Relaxed structures from a DFT study of an adatom of Cl on free-standing monolayer 2H-MoTe2

They can include metastable forms and reference structures, such as a clean host or a free molecule. Learned potentials proposed many of the starting structures, and made any amorphous part.

A slab (ClMo36Te72, charge +1), relaxed in rev-vdW-DF2:
109
Lattice="21.2289 0 0 -10.6145 18.3848 0 0 0 20" pbc="T T F"
Te 7.079 2.042 7.223
Te 10.62 2.044 7.181
Te 14.152 2.044 7.181
Te 17.693 2.042 7.223
Te -0.015 2.071 7.152
Te 3.559 2.072 7.152
Te -1.775 5.118 7.178
Te 1.772 5.093 7.228
Te 5.318 5.119 7.178
Te 8.852 5.107 7.181
Te 12.386 5.106 7.198
Te 15.92 5.107 7.181
Te -3.536 8.17 7.202
Te 0.003 8.17 7.185
Te 3.54 8.17 7.185
Te 7.079 8.17 7.202
Te 10.618 8.166 7.181
Te 14.154 8.166 7.181
Te -5.298 11.221 7.179
Te -1.766 11.234 7.185
Te 1.772 11.234 7.204
Te 5.309 11.234 7.185
Te 8.841 11.221 7.179
Te 12.386 11.234 7.224
Te -7.057 14.268 7.153
Te -3.547 14.305 7.229
Te 0.003 14.298 7.185
Te 3.541 14.298 7.185
Te 7.09 14.305 7.229
Te 10.6 14.268 7.153
Te -5.27 17.363 7.152
Te -1.751 17.363 7.179
Te 1.772 17.363 7.202
Te 5.295 17.363 7.178
Te 8.813 17.363 7.152
Te -8.843 17.363 7.34
Mo 10.608 0.01 9.001
Mo 14.164 0.01 9.001
Mo 3.712 0.098 9.006
Mo 21.061 0.097 9.006
Mo 1.772 2.993 9.006
Mo -1.735 3.095 9.004
Mo 5.278 3.095 9.005
Mo 8.87 3.076 9.001
Mo 12.386 3.052 8.999
Mo 15.903 3.076 9.001
Mo -0.026 6.136 9.003
Mo 3.569 6.136 9.004
Mo 7.084 6.114 9.001
Mo 10.607 6.133 8.999
Mo 14.165 6.133 8.999
Mo 17.688 6.114 9.001
Mo -1.755 9.198 9.002
Mo 1.771 9.177 9.003
Mo 5.298 9.198 9.003
Mo 8.862 9.194 9.002
Mo 12.386 9.166 9.002
Mo 15.91 9.194 9.001
Mo -3.543 12.226 9.004
Mo 7.086 12.226 9.004
Mo -7.031 12.267 9.005
Mo -0.01 12.263 9.003
Mo 3.554 12.263 9.003
Mo 10.574 12.267 9.006
Mo 12.386 15.123 9.007
Mo -1.745 15.34 9.004
Mo 1.772 15.307 9.002
Mo 5.288 15.34 9.004
Mo -5.366 15.355 9.006
Mo 8.909 15.355 9.006
Mo -3.524 18.34 9.005
Mo 7.068 18.34 9.005
Te -8.842 17.363 10.428
Te 7.084 2.045 10.784
Te 10.622 2.045 10.819
Te 14.151 2.045 10.819
Te 17.688 2.045 10.784
Te -1.778 5.123 10.828
Te 1.772 5.096 10.781
Te 5.321 5.123 10.828
Te 8.853 5.108 10.82
Te 12.386 5.106 10.8
Te 15.919 5.108 10.819
Te -3.537 8.169 10.801
Te 0.003 8.171 10.821
Te 3.54 8.171 10.821
Te 7.08 8.169 10.801
Te 10.618 8.164 10.82
Te 14.155 8.164 10.82
Te -5.296 11.216 10.829
Te -1.765 11.233 10.821
Te 1.771 11.234 10.801
Te 5.308 11.233 10.821
Te 8.839 11.216 10.829
Te 12.386 11.228 10.785
Te -3.544 14.303 10.782
Te 0.004 14.297 10.821
Te 3.539 14.297 10.821
Te 7.088 14.303 10.782
Te -1.746 17.364 10.829
Te 1.772 17.364 10.801
Te 5.29 17.364 10.829
Te -0.02 2.082 10.857
Te 3.564 2.082 10.857
Te -7.05 14.259 10.857
Te 10.593 14.259 10.857
Te -5.258 17.362 10.857
Te 8.801 17.362 10.857
Cl -8.843 17.361 12.848

A slab (ClMo36Te72, net moment 1 μB), relaxed in rev-vdW-DF2:
109
Lattice="21.2289 0 0 -10.6145 18.3848 0 0 0 20" pbc="T T F"
Te -0.002 2.039 6.993
Te 7.077 2.043 6.99
Te 10.617 2.043 6.98
Te 14.156 2.043 6.982
Te 17.695 2.044 6.993
Te 3.544 2.053 6.976
Te -1.769 5.105 6.99
Te 1.767 5.098 7.001
Te 5.309 5.112 6.981
Te 8.847 5.109 6.98
Te 12.387 5.108 6.984
Te 15.924 5.108 6.985
Te -3.538 8.171 6.993
Te -0.002 8.168 6.99
Te 3.535 8.169 6.986
Te 7.075 8.173 6.985
Te 10.617 8.173 6.982
Te 14.155 8.172 6.984
Te -5.308 11.236 6.99
Te -1.772 11.234 6.989
Te 1.766 11.233 6.991
Te 5.305 11.236 6.985
Te 8.841 11.234 6.979
Te 12.387 11.238 6.993
Te -7.08 14.299 6.992
Te -3.546 14.302 7.001
Te -0.002 14.297 6.986
Te 3.538 14.297 6.985
Te 7.081 14.301 6.995
Te 10.611 14.298 6.984
Te -8.845 17.364 7.035
Te -5.295 17.363 6.975
Te -1.764 17.362 6.981
Te 1.77 17.361 6.985
Te 5.304 17.36 6.98
Te 8.843 17.36 6.985
Mo 3.59 0.029 8.791
Mo 10.615 0.002 8.792
Mo 14.155 0 8.792
Mo 21.191 0.01 8.818
Mo 1.772 3.044 8.807
Mo -1.76 3.067 8.805
Mo 5.305 3.076 8.795
Mo 8.852 3.068 8.791
Mo 12.385 3.062 8.791
Mo 15.92 3.068 8.795
Mo -0.006 6.128 8.802
Mo 3.546 6.128 8.798
Mo 7.078 6.127 8.792
Mo 10.614 6.13 8.791
Mo 14.156 6.13 8.795
Mo 17.69 6.124 8.8
Mo -1.767 9.193 8.801
Mo 1.768 9.188 8.799
Mo 5.304 9.193 8.795
Mo 8.847 9.194 8.792
Mo 12.386 9.189 8.795
Mo 15.918 9.194 8.8
Mo -7.069 12.263 8.805
Mo -3.541 12.251 8.802
Mo -0.004 12.257 8.799
Mo 3.539 12.256 8.797
Mo 7.076 12.25 8.796
Mo 10.603 12.253 8.792
Mo -5.323 15.333 8.806
Mo -1.765 15.327 8.798
Mo 1.769 15.317 8.795
Mo 5.302 15.323 8.796
Mo 8.855 15.325 8.804
Mo 12.373 15.282 8.817
Mo -3.529 18.376 8.795
Mo 7.068 18.376 8.792
Te -8.858 17.356 10.539
Te 7.082 2.046 10.597
Te 10.617 2.044 10.602
Te 14.152 2.042 10.603
Te 17.687 2.039 10.603
Te -0.003 2.051 10.631
Te 3.554 2.057 10.62
Te -1.772 5.109 10.616
Te 1.772 5.103 10.605
Te 5.314 5.113 10.609
Te 8.849 5.108 10.603
Te 12.383 5.107 10.6
Te 15.92 5.106 10.609
Te -3.539 8.17 10.607
Te 0 8.171 10.612
Te 3.539 8.171 10.608
Te 7.078 8.172 10.6
Te 10.614 8.171 10.603
Te 14.151 8.17 10.609
Te -5.307 11.232 10.615
Te -1.769 11.235 10.612
Te 1.768 11.234 10.606
Te 5.306 11.234 10.607
Te 8.842 11.23 10.608
Te 12.379 11.234 10.603
Te -7.071 14.293 10.63
Te -3.539 14.303 10.604
Te 0 14.3 10.608
Te 3.537 14.298 10.607
Te 7.075 14.298 10.605
Te 10.601 14.273 10.626
Te -5.287 17.369 10.619
Te -1.76 17.366 10.609
Te 1.771 17.364 10.6
Te 5.301 17.362 10.608
Te 8.816 17.363 10.626
Cl 11.447 16.837 13.025

A slab (ClMo36Te72, charge -1), relaxed in rev-vdW-DF2:
109
Lattice="21.2289 0 0 -10.6145 18.3848 0 0 0 20" pbc="T T F"
Te -0.011 2.036 6.977
Te 3.539 2.032 6.963
Te 7.077 2.035 6.973
Te 10.614 2.035 6.974
Te 14.152 2.033 6.964
Te 17.701 2.036 6.979
Te -1.769 5.095 6.984
Te 1.761 5.114 6.961
Te 5.304 5.104 6.968
Te 8.846 5.103 6.97
Te 12.388 5.104 6.969
Te 15.929 5.114 6.963
Te -3.533 8.172 6.982
Te -0.005 8.173 6.981
Te 3.533 8.177 6.972
Te 7.074 8.173 6.97
Te 10.618 8.173 6.971
Te 14.159 8.176 6.974
Te -5.303 11.239 6.986
Te -1.769 11.239 6.989
Te 1.764 11.24 6.984
Te 5.301 11.239 6.974
Te 8.846 11.24 6.971
Te 12.39 11.238 6.976
Te -7.074 14.304 6.985
Te -3.537 14.299 6.99
Te -0.001 14.3 6.99
Te 3.536 14.304 6.984
Te 7.068 14.303 6.967
Te 10.623 14.302 6.965
Te -8.858 17.369 6.987
Te -5.311 17.359 6.984
Te -1.769 17.358 6.985
Te 1.772 17.359 6.984
Te 5.317 17.368 6.986
Te 8.844 17.375 6.98
Mo 3.535 -0.001 8.788
Mo 14.155 -0.002 8.788
Mo 17.7 0.005 8.803
Mo 21.216 0.008 8.804
Mo 1.771 3.067 8.756
Mo 5.306 3.059 8.774
Mo 8.846 3.06 8.781
Mo 12.385 3.059 8.776
Mo 15.919 3.067 8.758
Mo 19.461 3.051 8.802
Mo -3.536 6.128 8.786
Mo -0.002 6.129 8.785
Mo 3.533 6.13 8.773
Mo 7.075 6.128 8.775
Mo 10.616 6.127 8.776
Mo 14.158 6.13 8.776
Mo -5.304 9.193 8.789
Mo -1.769 9.196 8.794
Mo 1.766 9.194 8.788
Mo 5.305 9.194 8.78
Mo 8.846 9.193 8.777
Mo 12.387 9.194 8.782
Mo -7.074 12.259 8.791
Mo -3.537 12.258 8.8
Mo -0.001 12.258 8.799
Mo 3.537 12.259 8.79
Mo 7.073 12.259 8.777
Mo 10.617 12.26 8.778
Mo -8.846 15.322 8.789
Mo -5.306 15.32 8.797
Mo -1.769 15.32 8.8
Mo 1.768 15.32 8.797
Mo 5.307 15.323 8.789
Mo 8.846 15.317 8.76
Mo -3.54 18.382 8.79
Mo 0.001 18.382 8.79
Te 3.526 2.049 10.584
Te 7.072 2.046 10.591
Te 10.619 2.046 10.591
Te 14.165 2.048 10.586
Te 17.679 2.05 10.618
Te 0.011 2.051 10.619
Te -1.768 5.099 10.602
Te 1.767 5.096 10.583
Te 5.302 5.104 10.58
Te 8.845 5.107 10.585
Te 12.389 5.104 10.582
Te 15.924 5.096 10.585
Te -3.538 8.165 10.599
Te 0.001 8.165 10.598
Te 3.538 8.166 10.589
Te 7.076 8.17 10.585
Te 10.614 8.17 10.586
Te 14.153 8.166 10.592
Te -5.31 11.233 10.603
Te -1.769 11.234 10.609
Te 1.772 11.233 10.602
Te 5.311 11.237 10.592
Te 8.845 11.239 10.584
Te 12.379 11.237 10.593
Te -7.082 14.302 10.602
Te -3.54 14.301 10.61
Te 0.002 14.301 10.609
Te 3.544 14.302 10.601
Te 7.087 14.306 10.587
Te 10.604 14.306 10.589
Te -8.854 17.369 10.605
Te -5.313 17.368 10.601
Te -1.77 17.368 10.602
Te 1.774 17.367 10.601
Te 5.314 17.367 10.606
Te 8.844 17.351 10.621
Cl 19.451 1.022 13.039
